Relaxed surfaces of C3Cr6GaLiMg (P2/m)

Miller indices refer to the conventional cell with roughly a = 5.1 Å, b = 2.9 Å, c = 19.9 Å, beta = 90.0°. A slab's termination, or an adsorbate's site, needn't be the most stable one. Unless it was free, the lattice is the bulk crystal's, which may come from another functional.

A (001) slab (6 C, 12 Cr, 2 Ga, 2 Li and 2 Mg atoms, net moment 0.4 μB), relaxed in r2SCAN with the first 14 atoms held:
24
Lattice="2.9225 0 0 0 5.0323 0 0 0 31.9063" pbc="T T F"
Cr 1.461 4.186 11.743
Cr 0 1.696 11.798
C 1.461 2.532 12.806
C 0 5.023 12.764
Cr 1.461 0.824 13.894
Cr 0 3.372 13.882
Cr 0 1.678 16.075
Cr 1.461 4.196 16.072
C 0 0 17.151
C 1.461 2.516 17.151
Cr 1.461 0.836 18.23
Cr 0 3.354 18.226
Cr 0 1.66 20.42
Cr 1.461 4.208 20.408
Mg 0 0.979 6.461
Mg 1.461 3.472 7.333
Li 1.461 0.875 9.394
Ga 0 3.379 9.752
C 0 0.002 21.521
C 1.461 2.505 21.513
Cr 1.461 0.836 22.538
Cr 0 3.35 22.517
Ga 0 1.756 24.519
Li 1.461 4.171 24.895
